Relaxed crystal structures

TlAc3O3 (C2/m), relaxed in r2SCAN+rVV10:
{"group": "C2/m", "cell": {"a": 15.316, "b": 4.16, "c": 13.002, "beta": 122.51}, "sites": [["Tl", "4i", 0.1013, 0, 0.1541], ["Ac", "4i", 0.1548, 0, 0.7005], ["Ac", "4i", 0.3754, 0, 0.6052], ["Ac", "4i", 0.3765, 0, 0.0636], ["O", "4i", 0.1758, 0, 0.5172], ["O", "4i", 0.1924, 0, 0.9044], ["O", "4i", 0.4366, 0, 0.3117]]}

Tl4Ta3WO12 (R-3m), relaxed in r2SCAN+rVV10:
{"group": "R-3m", "cell": {"a": 7.515, "c": 18.285}, "sites": [["W", "3a", 0, 0, 0], ["Ta", "9d", 0.5, 0, 0.5], ["Tl", "3b", 0, 0, 0.5], ["Tl", "9e", 0.5, 0, 0], ["O", "18h", 0.8809, 0.1191, 0.0622], ["O", "18h", 0.122, 0.878, 0.1862]]}
